Relaxed structures: Pm-3m SrMg(111) on P-3m1 TiS2(0001)

1 cell of SrMg(111) on 3 of TiS2(0001), with [1-10] along [1-100]; the film is strained by +0.0% and +0.0% in the plane and −0.1% along its normal. The learned potential PET-MAD placed the film on the substrate, for up to three pairs of terminations. DFT then relaxed up to 6 Å on each side of the interface, with the rest of the substrate held and the rest of the film rigid, and the same atoms of each slab alone.

The interface (5 Mg, 24 S, 5 Sr and 12 Ti atoms), relaxed in r2SCAN+rVV10:
46
Lattice="0 5.9101 0 -5.1183 -2.955 0 0 0 46.08" pbc="T T F"
S -1.708 0.979 6.941
S -3.414 3.934 6.941
S -0.002 3.934 6.941
Ti -3.417 -0.013 8.352
Ti -1.711 2.942 8.352
Ti -0.005 5.897 8.352
S -3.414 1.965 9.757
S -0.002 1.965 9.757
S -1.708 4.92 9.757
S -3.412 -1.97 12.667
S -1.706 0.985 12.667
S 0 3.94 12.667
Ti -3.412 0 14.073
Ti 0 0 14.073
Ti -1.706 2.955 14.073
S -1.706 -0.985 15.48
S -3.412 1.97 15.48
S 0 1.97 15.48
S -3.412 -1.97 18.391
S -1.706 0.985 18.391
S 0 3.94 18.391
Ti -3.412 0 19.797
Ti 0 0 19.797
Ti -1.706 2.955 19.797
S -1.706 -0.985 21.204
S -3.412 1.97 21.204
S 0 1.97 21.204
S -1.718 0.974 24.1
S -3.427 3.93 24.1
S -0.012 3.93 24.094
Ti -3.425 -0.013 25.467
Ti -1.715 2.95 25.468
Ti -0.006 5.89 25.472
S -1.717 -0.98 26.991
S -3.412 1.944 26.985
S -0.028 1.954 26.985
Mg -3.431 3.919 28.493
Sr -0.016 3.927 29.181
Mg -1.704 0.999 30.775
Sr -3.43 3.927 32.014
Mg -0.031 3.909 32.953
Sr -1.718 0.985 34.313
Mg -3.423 -1.971 35.62
Sr -0.012 3.939 36.765
Mg -1.716 0.984 37.793
Sr -3.426 -1.971 39.163

The strained slab of Pm-3m SrMg(111) alone (5 Mg and 5 Sr atoms), relaxed in r2SCAN+rVV10:
10
Lattice="0 5.9101 0 -5.1183 -2.955 0 0 0 24" pbc="T T F"
Mg -3.434 3.915 6.852
Sr -0.024 3.911 7.612
Mg -1.73 0.954 8.568
Sr -3.439 3.912 10.097
Mg -0.03 3.913 11.21
Sr -1.738 0.956 12.366
Mg -3.443 3.911 13.672
Sr -0.032 3.91 14.817
Mg -1.736 0.956 15.845
Sr -3.445 3.91 17.216

The interface (5 Mg, 24 S, 5 Sr and 12 Ti atoms), relaxed in r2SCAN+rVV10:
46
Lattice="0 5.9101 0 -5.1183 -2.955 0 0 0 46.08" pbc="T T F"
S -1.708 0.979 6.754
S -3.414 3.934 6.754
S -0.002 3.934 6.754
Ti -3.417 -0.013 8.165
Ti -1.711 2.942 8.165
Ti -0.005 5.897 8.165
S -3.414 1.965 9.57
S -0.002 1.965 9.57
S -1.708 4.92 9.57
S -3.412 -1.97 12.48
S -1.706 0.985 12.48
S 0 3.94 12.48
Ti -3.412 0 13.886
Ti 0 0 13.886
Ti -1.706 2.955 13.886
S -1.706 -0.985 15.293
S -3.412 1.97 15.293
S 0 1.97 15.293
S -3.412 -1.97 18.204
S -1.706 0.985 18.204
S 0 3.94 18.204
Ti -3.412 0 19.61
Ti 0 0 19.61
Ti -1.706 2.955 19.61
S -1.706 -0.985 21.017
S -3.412 1.97 21.017
S 0 1.97 21.017
S -3.408 -1.965 23.925
S -5.115 0.991 23.925
S -1.702 0.991 23.924
Ti -5.117 -2.955 25.302
Ti -3.415 0.01 25.301
Ti -1.698 2.965 25.302
S -1.751 -0.95 26.783
S -0.001 1.925 26.784
S -3.364 2.004 26.784
Sr -5.117 0.993 28.723
Mg -1.711 0.986 30.406
Sr -3.414 -1.965 31.327
Mg 0 3.946 32.326
Sr -1.703 1.002 33.769
Mg -3.406 -1.948 34.866
Sr -5.114 1.007 36.008
Mg -1.7 1.004 37.447
Sr -3.408 -1.952 38.466
Mg 0 3.958 39.298

The strained slab of Pm-3m SrMg(111) alone (5 Mg and 5 Sr atoms), relaxed in r2SCAN+rVV10:
10
Lattice="0 5.9101 0 -5.1183 -2.955 0 0 0 24" pbc="T T F"
Sr -0.001 3.95 6.738
Mg -1.705 0.998 8.164
Sr -3.412 -1.959 9.22
Mg -0.001 3.949 10.289
Sr -1.705 1 11.681
Mg -3.415 -1.96 12.803
Sr -0.004 3.95 13.945
Mg -1.709 0.992 15.384
Sr -3.417 -1.963 16.403
Mg -0.009 3.947 17.235
